Relaxed structures from a DFT study of these cases:
- dimethylbis(methylcyclopentadienyl)hafnium adsorbed on amorphous Ta2O5 with 4.7 OH per nm²
- the reaction O-H* + Hf(MeCp)2Me2 → O-Hf(MeCp)2Me* + CH4 (Hf(MeCp)2Me2 = dimethylbis(methylcyclopentadienyl)hafnium) on amorphous Ta2O5 with 4.7 OH per nm²
- the reaction O-H* + Hf(MeCp)2Me2 → O-Hf(MeCp)Me2* + MeCpH (Hf(MeCp)2Me2 = dimethylbis(methylcyclopentadienyl)hafnium) on amorphous Ta2O5 with 4.7 OH per nm²
- the reaction Hf(MeCp)2Me2 → Hf(MeCp)2Me* + Me* (Hf(MeCp)2Me2 = dimethylbis(methylcyclopentadienyl)hafnium) on amorphous Ta2O5 with 4.7 OH per nm²

They can include metastable forms and reference structures, such as a clean host or a free molecule. Learned potentials proposed many of the starting structures, and made any amorphous part.

A slab (C13H28HfO66Ta24), relaxed in r2SCAN+rVV10 with the first 49 atoms held:
132
Lattice="11.1278 0 0 -0.443 11.4116 0 0 0 35" pbc="T T F"
H 3.724 9.519 6
H 2.882 7.387 6.176
O 2.842 9.295 6.318
O 2.924 6.495 6.567
H 0.595 9.244 6.573
H 1.854 0.684 7.546
O 0.745 9.534 7.479
H 6.773 5.905 7.679
O 9.882 7.999 7.74
O 7.698 6.181 7.752
O 4.599 10.291 7.785
O 2.536 0.328 8.125
O 4.84 5.154 8.054
Ta 2.679 9.712 8.248
Ta 3.183 6.081 8.387
O 7.596 0.341 8.471
O 9.711 10.951 8.577
H 5.228 4.593 8.747
O 1.61 5.16 8.701
O 10.525 2.332 8.774
O 10.202 5.142 8.752
Ta 9.133 6.652 8.841
O 3.209 7.957 8.753
Ta 5.841 0.005 9.033
O 1.934 2.64 8.963
Ta 10.502 9.309 9.037
O 4.866 1.625 9.154
Ta 9.224 1.087 9.33
Ta 0.371 3.85 9.551
O 7.918 2.576 9.663
O 1.227 9.525 9.707
Ta 3.028 1.444 9.814
O 8.508 8.423 9.819
O 3.427 10.754 9.916
O -0.254 7.551 10.129
O 3.652 5.793 10.381
O 8.093 5.995 10.474
O 5.946 4.169 10.618
O 5.814 10.594 10.649
Ta 7.89 4.029 10.814
O 9.86 3.814 10.904
O 9.649 0.663 11.041
O 5.704 8.032 10.97
O 10.435 9.963 11.014
O 1.763 1.004 11.234
O 3.557 2.826 11.165
O 1.224 3.877 11.188
Ta 7.494 7.897 11.373
O 2.809 8.551 11.393
Ta 0.819 8.427 11.54
Ta 4.33 4.611 11.55
Ta 4.376 9.521 11.61
Ta -0.21 11.404 12.218
O 1.229 6.73 12.364
O 7.726 9.405 12.465
O 3.754 11.216 12.51
O -0.052 2.029 12.553
O 8.001 3.515 12.588
Ta 1.942 2.714 12.712
O 10.247 8.102 12.746
O 1.005 9.989 12.714
O 5.381 5.5 12.895
Ta 10.035 3.589 12.981
O 2.923 4.599 12.954
O 9.963 5.436 12.978
O 7.71 6.833 12.998
O 4.829 9.027 13.342
O 3.546 2.295 13.711
O 9.704 11.107 13.698
O 1.611 0.876 13.762
O 0.782 3.924 13.82
Ta 1.743 5.849 13.991
Ta 3.458 0.372 14.082
Ta 9.667 7.001 14.083
O 3.003 7.25 14.164
Ta 8.207 10.142 14.167
O 6.7 11.263 14.244
Ta 6.486 5.969 14.335
O 9.409 3.183 14.752
O 0.173 6.608 14.94
O 8.672 8.47 14.973
O 2.869 10.081 15.028
O 8.338 5.69 15.135
Ta 3.975 8.55 15.127
O 5.651 7.281 15.241
O 6.252 4.37 15.36
O 4.812 0.784 15.456
O 2.467 5.199 15.732
H 3.132 4.503 15.767
Ta 8.02 3.786 15.887
Ta 6.517 0.341 16.057
O 7.341 2.026 16.173
H 0.526 3.41 16.178
O 5.389 9.7 16.156
O 8.002 10.746 16.179
H 6.049 9.095 16.515
H 3.087 6.809 16.693
O 3.37 7.741 16.747
H 8.402 10.301 16.931
H 9.928 1.573 17.141
C 0.486 3.034 17.191
H 9.47 6.894 17.216
H 0.948 6.365 17.518
O 8.579 4.188 17.574
C 10.712 2.067 17.699
O 6.368 0.18 17.967
C 9.971 6.68 18.149
H 2.142 4.139 18.176
C 1.345 3.415 18.25
C 0.214 6.386 18.308
H 5.481 10.871 18.418
Hf 10.188 4.256 18.812
H 7.268 6.513 18.81
C 10.999 1.88 19.068
C 0.968 2.712 19.419
C 9.327 6.581 19.405
H 10.477 1.22 19.744
C 0.432 6.112 19.684
C 7.877 6.829 19.66
H 7.691 7.894 19.826
H 1.379 5.864 20.139
H 8.554 2.595 20.342
C 10.319 6.231 20.355
H 7.526 6.297 20.544
C 9.081 3.515 20.619
C 1.647 2.761 20.749
H 2.366 1.943 20.839
H 2.198 3.692 20.883
H 8.328 4.23 20.962
H 10.148 6.07 21.409
H 9.708 3.273 21.484
H 0.935 2.663 21.57

A slab (C13H28HfO66Ta24), relaxed in r2SCAN+rVV10 with the first 49 atoms held:
132
Lattice="11.1278 0 0 -0.443 11.4116 0 0 0 35" pbc="T T F"
H 3.724 9.519 6
H 2.882 7.387 6.176
O 2.842 9.295 6.318
O 2.924 6.495 6.567
H 0.595 9.244 6.573
H 1.854 0.684 7.546
O 0.745 9.534 7.479
H 6.773 5.905 7.679
O 9.882 7.999 7.74
O 7.698 6.181 7.752
O 4.599 10.292 7.785
O 2.536 0.328 8.125
O 4.84 5.154 8.054
Ta 2.679 9.712 8.248
Ta 3.183 6.081 8.387
O 7.596 0.341 8.471
O 9.711 10.951 8.577
H 5.228 4.592 8.747
O 1.61 5.16 8.701
O 10.525 2.332 8.774
O 10.202 5.142 8.752
Ta 9.133 6.652 8.841
O 3.209 7.957 8.753
Ta 5.841 0.005 9.033
O 1.934 2.64 8.963
Ta 10.502 9.309 9.037
O 4.866 1.625 9.154
Ta 9.224 1.087 9.33
Ta 0.372 3.85 9.551
O 7.918 2.576 9.663
O 1.227 9.526 9.707
Ta 3.028 1.444 9.814
O 8.508 8.423 9.819
O 3.427 10.754 9.916
O -0.254 7.551 10.129
O 3.652 5.792 10.381
O 8.093 5.994 10.474
O 5.946 4.169 10.618
O 5.814 10.594 10.649
Ta 7.89 4.029 10.814
O 9.86 3.814 10.904
O 9.649 0.663 11.041
O 5.704 8.032 10.97
O 10.435 9.963 11.014
O 1.763 1.004 11.234
O 3.557 2.826 11.165
O 1.224 3.877 11.188
Ta 7.494 7.897 11.373
O 2.809 8.551 11.393
Ta 0.819 8.426 11.542
Ta 4.33 4.612 11.552
Ta 4.376 9.522 11.61
Ta -0.211 11.404 12.217
O 1.235 6.733 12.373
O -0.052 2.028 12.549
O 7.729 9.404 12.463
O 3.752 11.215 12.51
O 8.001 3.518 12.587
Ta 1.943 2.713 12.711
O 1.007 9.992 12.712
O 10.255 8.104 12.754
O 5.383 5.5 12.898
Ta 10.04 3.593 12.973
O 2.924 4.597 12.955
O 9.966 5.44 12.976
O 7.714 6.835 13
O 4.828 9.027 13.342
O 3.546 2.291 13.709
O 9.703 11.109 13.699
O 1.607 0.876 13.763
O 0.781 3.924 13.816
Ta 1.742 5.844 14
Ta 3.451 0.367 14.082
Ta 9.67 7 14.087
O 3.01 7.238 14.179
Ta 8.208 10.139 14.167
O 6.692 11.252 14.24
Ta 6.488 5.972 14.338
O 9.407 3.181 14.738
O 0.174 6.599 14.948
O 8.675 8.47 14.975
O 2.866 10.076 15.023
O 8.343 5.69 15.14
Ta 3.978 8.549 15.129
O 5.657 7.287 15.242
O 6.253 4.381 15.373
O 4.801 0.779 15.46
O 2.465 5.171 15.732
H 3.184 4.529 15.758
Ta 8.026 3.783 15.88
Ta 6.511 0.34 16.048
O 7.329 2.027 16.143
H 0.669 3.317 16.155
O 5.384 9.705 16.165
O 8.001 10.753 16.174
H 6.039 9.103 16.538
H 9.868 1.513 16.707
H 3.074 6.837 16.731
O 3.377 7.761 16.76
H 8.413 10.334 16.935
C 0.519 2.805 17.095
H 9.838 6.73 17.32
C 10.623 1.868 17.393
O 8.615 4.137 17.567
H 1.227 5.904 17.641
O 6.39 0.197 17.965
C 1.322 2.938 18.251
H 2.186 3.577 18.344
C 10.284 6.418 18.253
C 0.486 5.977 18.423
H 5.495 10.899 18.426
C 10.775 1.433 18.727
Hf 10.241 3.958 18.777
H 7.554 6.45 18.871
H 8.954 0.336 19.031
H 9.999 10.792 19.178
C 0.77 2.119 19.264
C 9.986 0.354 19.389
C 9.602 6.32 19.49
C 8.178 6.694 19.733
C 0.64 5.609 19.785
H 8.087 7.768 19.918
H 8.467 2.364 20.219
H 1.542 5.233 20.245
H 1.144 2.01 20.272
C 10.53 5.821 20.437
H 9.964 0.475 20.472
C 9.081 3.212 20.541
H 7.77 6.179 20.604
H 8.399 3.974 20.927
H 9.688 2.866 21.385
H 10.317 5.623 21.477

A slab (C14H32HfO66Ta24), relaxed in r2SCAN+rVV10 with the first 49 atoms held:
137
Lattice="11.1278 0 0 -0.443 11.4116 0 0 0 35" pbc="T T F"
H 3.724 9.519 6
H 2.882 7.387 6.176
O 2.842 9.295 6.318
O 2.924 6.495 6.567
H 0.595 9.244 6.573
H 1.854 0.684 7.546
O 0.745 9.534 7.479
H 6.773 5.905 7.679
O 9.882 7.999 7.74
O 7.698 6.181 7.752
O 4.599 10.291 7.785
O 2.536 0.328 8.125
O 4.84 5.154 8.054
Ta 2.679 9.712 8.248
Ta 3.183 6.081 8.387
O 7.596 0.341 8.471
O 9.711 10.951 8.577
H 5.228 4.593 8.747
O 1.61 5.16 8.701
O 10.525 2.332 8.774
O 10.202 5.142 8.752
Ta 9.133 6.652 8.841
O 3.209 7.957 8.753
Ta 5.841 0.005 9.033
O 1.934 2.64 8.963
Ta 10.502 9.309 9.037
O 4.866 1.625 9.154
Ta 9.224 1.087 9.33
Ta 0.371 3.85 9.551
O 7.918 2.576 9.663
O 1.227 9.525 9.707
Ta 3.028 1.444 9.814
O 8.508 8.423 9.819
O 3.427 10.754 9.916
O -0.254 7.551 10.129
O 3.652 5.793 10.381
O 8.093 5.995 10.474
O 5.946 4.169 10.618
O 5.814 10.594 10.649
Ta 7.89 4.029 10.814
O 9.86 3.814 10.904
O 9.649 0.663 11.041
O 5.704 8.032 10.97
O 10.435 9.963 11.014
O 1.763 1.004 11.234
O 3.557 2.826 11.165
O 1.224 3.877 11.188
Ta 7.494 7.897 11.373
O 2.809 8.551 11.393
Ta 4.332 4.61 11.548
Ta 0.817 8.425 11.544
Ta 4.373 9.527 11.607
Ta -0.201 11.406 12.214
O 1.23 6.726 12.365
O 7.726 9.406 12.467
O 3.762 11.223 12.519
O -0.053 2.027 12.564
O 7.977 3.507 12.576
Ta 1.932 2.727 12.705
O 1.004 9.984 12.713
O 10.254 8.091 12.771
O 2.919 4.613 12.942
O 5.389 5.492 12.897
Ta 9.996 3.566 13.012
O 9.932 5.422 13.025
O 7.713 6.834 13.017
O 4.838 9.029 13.337
O 1.629 0.873 13.74
O 3.542 2.322 13.718
O 9.728 11.098 13.713
O 0.78 3.929 13.826
Ta 1.738 5.851 13.995
Ta 3.48 0.406 14.09
Ta 9.666 6.995 14.111
O 2.973 7.286 14.182
Ta 8.215 10.15 14.163
Ta 6.505 5.939 14.334
O 6.751 11.33 14.25
O 9.363 3.148 14.725
O 0.179 6.594 14.963
O 8.662 8.477 14.981
O 2.901 10.116 15.044
Ta 3.984 8.564 15.118
O 8.342 5.689 15.22
O 5.617 7.217 15.242
O 6.301 4.282 15.283
O 4.866 0.824 15.442
H 3.324 4.621 15.664
O 2.533 5.171 15.69
H 1.451 3.063 15.824
H 0.01 0.795 16.002
Ta 8.008 3.822 16.023
Ta 6.555 0.368 16.067
O 5.451 9.7 16.091
H 10.48 3.549 16.227
O 8.021 10.744 16.186
O 7.395 2.051 16.308
H 6.114 9.092 16.438
C 1.49 2.339 16.624
C 0.725 1.153 16.731
H 3.056 6.898 16.749
O 3.37 7.818 16.775
H 8.359 10.236 16.928
O 9.987 3.721 17.046
C 2.283 2.457 17.785
H 1.014 6.091 17.818
C 1.07 0.505 17.943
H 0.86 9.81 17.88
O 6.306 0.133 17.956
H 2.976 3.256 17.995
C 7.524 4.519 18.023
H 6.432 4.474 18.099
H 10.314 10.33 18.064
H 9.292 0.673 18.207
H 7.832 5.558 18.167
C 0.212 10.548 18.361
H 5.44 10.786 18.362
Hf -0.034 2.77 18.547
C 2.011 1.33 18.606
H 2.512 5.609 18.613
H 7.949 3.911 18.82
C 1.482 5.921 18.79
C 9.534 1.269 19.092
H 9.751 5.51 19.299
H 1.515 6.88 19.313
H 8.602 1.742 19.415
H 0.287 10.414 19.441
H 2.478 1.107 19.555
C 0.739 4.907 19.597
C 10.459 4.853 19.778
H 9.831 0.576 19.886
C 1.292 3.86 20.376
H 2.344 3.631 20.454
C 10.151 3.784 20.642
C 0.239 3.153 21.001
H 9.165 3.479 20.955
H 0.34 2.288 21.639

A slab (C14H32HfO66Ta24), relaxed in r2SCAN+rVV10 with the first 49 atoms held:
137
Lattice="11.1278 0 0 -0.443 11.4116 0 0 0 35" pbc="T T F"
H 3.724 9.519 6
H 2.882 7.387 6.176
O 2.842 9.295 6.318
O 2.924 6.495 6.567
H 0.595 9.244 6.573
H 1.854 0.684 7.546
O 0.745 9.534 7.479
H 6.773 5.905 7.679
O 9.882 7.999 7.74
O 7.698 6.181 7.752
O 4.599 10.292 7.785
O 2.536 0.328 8.125
O 4.84 5.154 8.054
Ta 2.679 9.712 8.248
Ta 3.183 6.081 8.387
O 7.596 0.341 8.471
O 9.711 10.951 8.577
H 5.228 4.592 8.747
O 1.61 5.16 8.701
O 10.525 2.332 8.774
O 10.202 5.142 8.752
Ta 9.133 6.652 8.841
O 3.209 7.957 8.753
Ta 5.841 0.005 9.033
O 1.934 2.64 8.963
Ta 10.502 9.309 9.037
O 4.866 1.625 9.154
Ta 9.224 1.087 9.33
Ta 0.372 3.85 9.551
O 7.918 2.576 9.663
O 1.227 9.526 9.707
Ta 3.028 1.444 9.814
O 8.508 8.423 9.819
O 3.427 10.754 9.916
O -0.254 7.551 10.129
O 3.652 5.792 10.381
O 8.093 5.994 10.474
O 5.946 4.169 10.618
O 5.814 10.594 10.649
Ta 7.89 4.029 10.814
O 9.86 3.814 10.904
O 9.649 0.663 11.041
O 5.704 8.032 10.97
O 10.435 9.963 11.014
O 1.763 1.004 11.234
O 3.557 2.826 11.165
O 1.224 3.877 11.188
Ta 7.494 7.897 11.373
O 2.809 8.551 11.393
Ta 4.333 4.61 11.549
Ta 0.816 8.428 11.541
Ta 4.375 9.524 11.61
Ta -0.202 11.407 12.214
O 1.227 6.735 12.374
O 7.718 9.41 12.462
O 3.763 11.222 12.522
O -0.052 2.026 12.564
O 7.976 3.504 12.575
Ta 1.932 2.723 12.708
O 10.236 8.089 12.748
O 0.998 9.979 12.718
O 5.386 5.493 12.898
Ta 9.994 3.563 13.013
O 2.923 4.609 12.955
O 9.93 5.417 13.026
O 7.707 6.833 13.015
O 4.835 9.022 13.339
O 1.63 0.867 13.742
O 3.541 2.318 13.721
O 9.719 11.103 13.706
O 0.781 3.924 13.829
Ta 1.739 5.848 13.993
Ta 3.48 0.399 14.093
Ta 9.659 7.002 14.098
O 3.011 7.243 14.186
Ta 8.209 10.155 14.157
O 6.738 11.329 14.246
Ta 6.5 5.941 14.337
O 9.36 3.145 14.725
O 0.176 6.62 14.935
O 8.661 8.485 14.975
O 2.904 10.103 15.032
Ta 3.989 8.554 15.128
O 8.339 5.696 15.215
O 6.298 4.293 15.293
O 5.628 7.223 15.256
O 4.861 0.82 15.455
H 1.507 2.859 15.831
H 3.235 4.679 15.78
O 2.421 5.195 15.764
H 10.72 0.983 16.05
Ta 8.014 3.837 16.026
Ta 6.56 0.376 16.064
O 5.445 9.701 16.101
H 10.495 3.633 16.205
O 8.027 10.763 16.171
O 7.394 2.062 16.304
H 6.116 9.1 16.445
C 1.398 2.149 16.638
H 2.981 6.907 16.745
C 0.375 1.174 16.771
O 3.342 7.811 16.768
H 8.416 10.292 16.913
O 9.994 3.808 17.02
H 0.443 6.323 17.242
C 2.221 2.079 17.782
H 10.701 9.857 17.753
O 6.355 0.137 17.961
C 0.572 0.484 17.99
H 3.094 2.682 17.975
C 7.571 4.525 18.036
H 10.02 6.587 18.04
H 6.486 4.656 18.098
C -0.034 6.489 18.207
H 8.051 5.482 18.255
H 5.486 10.793 18.37
Hf 0.021 2.945 18.538
C 10.535 10.677 18.458
C 1.696 1.071 18.628
H 0.342 7.44 18.596
H 9.461 10.844 18.563
H 2.402 4.972 18.685
H 8.898 1.322 18.811
H 7.873 3.8 18.791
C 0.277 5.392 19.165
C 1.535 4.748 19.288
H -0.224 10.355 19.433
H 2.108 0.754 19.575
C 9.52 1.813 19.572
C 10.543 4.809 20.12
H 8.864 2.461 20.158
H 9.871 1.029 20.251
H 9.499 5.05 20.253
C 1.46 3.815 20.358
H 2.265 3.187 20.709
C 0.147 3.846 20.865
H 10.884 3.234 21.661

A slab (C8H24HfO66Ta24), relaxed in r2SCAN+rVV10 with the first 49 atoms held:
123
Lattice="11.1278 0 0 -0.443 11.4116 0 0 0 35" pbc="T T F"
H 3.724 9.519 6
H 2.882 7.387 6.176
O 2.842 9.295 6.318
O 2.924 6.495 6.567
H 0.595 9.244 6.573
H 1.854 0.684 7.546
O 0.745 9.534 7.479
H 6.773 5.905 7.679
O 9.882 7.999 7.74
O 7.698 6.181 7.752
O 4.599 10.292 7.785
O 2.536 0.328 8.125
O 4.84 5.154 8.054
Ta 2.679 9.712 8.248
Ta 3.183 6.081 8.387
O 7.596 0.341 8.471
O 9.711 10.951 8.577
H 5.228 4.592 8.747
O 1.61 5.16 8.701
O 10.525 2.332 8.774
O 10.202 5.142 8.752
Ta 9.133 6.652 8.841
O 3.209 7.957 8.753
Ta 5.841 0.005 9.033
O 1.934 2.64 8.963
Ta 10.502 9.309 9.037
O 4.866 1.625 9.154
Ta 9.224 1.087 9.33
Ta 0.372 3.85 9.551
O 7.918 2.576 9.663
O 1.227 9.526 9.707
Ta 3.028 1.444 9.814
O 8.508 8.423 9.819
O 3.427 10.754 9.916
O -0.254 7.551 10.128
O 3.652 5.792 10.381
O 8.093 5.994 10.474
O 5.946 4.169 10.618
O 5.814 10.594 10.649
Ta 7.89 4.029 10.814
O 9.86 3.814 10.904
O 9.649 0.663 11.041
O 5.704 8.032 10.97
O 10.435 9.963 11.014
O 1.763 1.004 11.234
O 3.557 2.826 11.165
O 1.224 3.877 11.188
Ta 7.494 7.897 11.373
O 2.809 8.551 11.393
Ta 4.325 4.608 11.547
Ta 0.81 8.429 11.543
Ta 4.378 9.513 11.611
Ta -0.21 11.405 12.219
O 1.219 6.763 12.409
O 7.696 9.407 12.473
O 3.762 11.202 12.513
O -0.047 2.032 12.566
O 8.007 3.509 12.59
Ta 1.949 2.716 12.719
O 10.197 8.095 12.697
O 0.988 9.981 12.727
O 5.367 5.515 12.88
Ta 10.033 3.589 12.99
O 2.922 4.593 12.953
O 9.964 5.428 12.98
O 7.693 6.821 12.99
O 4.831 9.005 13.343
O 3.567 2.277 13.68
O 9.691 11.112 13.693
O 1.621 0.869 13.77
O 0.792 3.925 13.842
Ta 1.754 5.839 14.013
Ta 3.469 0.368 14.083
Ta 9.653 7.013 14.066
O 3.084 7.15 14.205
Ta 8.188 10.159 14.166
Ta 6.482 5.953 14.314
O 6.694 11.305 14.256
O 9.403 3.203 14.777
O 0.147 6.663 14.913
O 8.671 8.486 14.955
O 2.889 10.053 15.002
O 8.323 5.698 15.139
Ta 4.002 8.53 15.138
O 6.273 4.306 15.282
O 5.68 7.256 15.264
O 4.814 0.776 15.472
O 2.34 5.298 15.821
Ta 8.001 3.784 15.896
Ta 6.522 0.342 16.08
O 5.395 9.694 16.156
O 7.979 10.722 16.187
O 7.358 2.034 16.252
H 1.823 4.714 16.383
H 6.019 9.119 16.617
H 3.004 6.856 16.734
H 7.477 7.482 16.847
O 3.36 7.768 16.762
H 8.3 10.199 16.93
H 0.334 6.2 17.396
H 9.88 8.491 17.485
O 8.472 4.338 17.61
C 7.841 7.653 17.849
O 6.357 0.148 17.981
C 9.114 8.187 18.187
H 0.452 4.769 18.442
C 0.116 5.816 18.398
H 5.55 10.815 18.463
Hf 9.094 5.758 18.835
H 0.727 6.384 19.106
H 6.198 6.876 19.135
C 7.181 7.32 19.055
C 9.237 8.203 19.598
H 0.172 8.761 19.75
C 8.044 7.655 20.13
C 10.408 8.708 20.374
H 9.551 3.809 20.687
C 9.076 4.791 20.81
H 10.208 9.712 20.756
H 8.066 4.614 21.194
H 7.832 7.517 21.18
H 10.627 8.071 21.233
H 9.629 5.329 21.586

A slab (C8H24HfO66Ta24), relaxed in r2SCAN+rVV10 with the first 49 atoms held:
123
Lattice="11.1278 0 0 -0.443 11.4116 0 0 0 35" pbc="T T F"
H 3.724 9.519 6
H 2.882 7.387 6.176
O 2.842 9.295 6.318
O 2.924 6.495 6.567
H 0.595 9.244 6.573
H 1.854 0.684 7.546
O 0.745 9.534 7.479
H 6.773 5.905 7.679
O 9.882 7.999 7.74
O 7.698 6.181 7.752
O 4.599 10.292 7.785
O 2.536 0.328 8.125
O 4.84 5.154 8.054
Ta 2.679 9.712 8.248
Ta 3.183 6.081 8.387
O 7.596 0.341 8.471
O 9.711 10.951 8.577
H 5.228 4.592 8.747
O 1.61 5.16 8.701
O 10.525 2.332 8.774
O 10.202 5.142 8.752
Ta 9.133 6.652 8.841
O 3.209 7.957 8.753
Ta 5.841 0.005 9.033
O 1.934 2.64 8.963
Ta 10.502 9.309 9.037
O 4.866 1.625 9.154
Ta 9.224 1.087 9.33
Ta 0.372 3.85 9.551
O 7.918 2.576 9.663
O 1.227 9.526 9.707
Ta 3.028 1.444 9.814
O 8.508 8.423 9.819
O 3.427 10.754 9.916
O -0.254 7.551 10.128
O 3.652 5.792 10.381
O 8.093 5.994 10.474
O 5.946 4.169 10.618
O 5.814 10.594 10.649
Ta 7.89 4.029 10.814
O 9.86 3.814 10.904
O 9.649 0.663 11.041
O 5.704 8.032 10.97
O 10.435 9.963 11.014
O 1.763 1.004 11.234
O 3.557 2.826 11.165
O 1.224 3.877 11.188
Ta 7.494 7.897 11.373
O 2.809 8.551 11.393
Ta 4.326 4.61 11.55
Ta 0.81 8.429 11.542
Ta 4.378 9.512 11.613
Ta -0.21 11.405 12.218
O 1.219 6.766 12.412
O 7.694 9.412 12.466
O 3.762 11.2 12.515
O -0.046 2.032 12.564
O 8.008 3.505 12.589
Ta 1.95 2.717 12.718
O 10.19 8.093 12.687
O 0.985 9.979 12.728
O 5.366 5.517 12.887
Ta 10.032 3.586 12.988
O 2.921 4.593 12.954
O 9.963 5.426 12.974
O 7.687 6.822 12.99
O 4.826 8.999 13.345
O 3.568 2.276 13.679
O 9.689 11.117 13.691
O 1.62 0.868 13.77
O 0.791 3.925 13.842
Ta 1.75 5.837 14.015
Ta 3.467 0.366 14.084
Ta 9.65 7.009 14.054
O 3.086 7.141 14.21
Ta 8.184 10.163 14.157
Ta 6.477 5.961 14.326
O 6.688 11.305 14.254
O 9.404 3.2 14.774
O 0.141 6.667 14.912
O 8.666 8.486 14.938
O 2.886 10.051 15.001
O 8.322 5.697 15.135
Ta 3.997 8.527 15.144
O 6.269 4.313 15.289
O 5.678 7.262 15.284
O 4.808 0.774 15.476
O 2.325 5.297 15.827
Ta 8.001 3.784 15.89
Ta 6.517 0.341 16.08
O 7.353 2.033 16.237
O 5.391 9.692 16.159
O 7.975 10.718 16.182
H 1.813 4.702 16.382
H 6.028 9.109 16.59
H 2.97 6.868 16.741
H 7.976 7.667 16.85
O 3.333 7.777 16.764
H 10.635 8.469 16.918
H 8.309 10.205 16.924
H 0.359 6.115 17.525
O 8.487 4.316 17.604
C 8.119 7.696 17.921
C 10.479 8.819 17.938
H 10.36 9.907 17.901
O 6.361 0.154 17.981
H 0.472 4.661 18.538
C 0.136 5.708 18.519
H 0.264 8.619 18.5
H 5.568 10.823 18.475
C 9.29 8.174 18.578
H 6.232 6.801 18.707
Hf 9.105 5.655 18.918
C 7.206 7.23 18.904
H 0.744 6.262 19.241
C 9.085 7.982 19.966
C 7.81 7.408 20.171
H 9.508 3.619 20.682
H 9.806 8.213 20.738
C 9.01 4.586 20.836
H 7.383 7.136 21.124
H 7.993 4.372 21.18
H 9.529 5.099 21.651
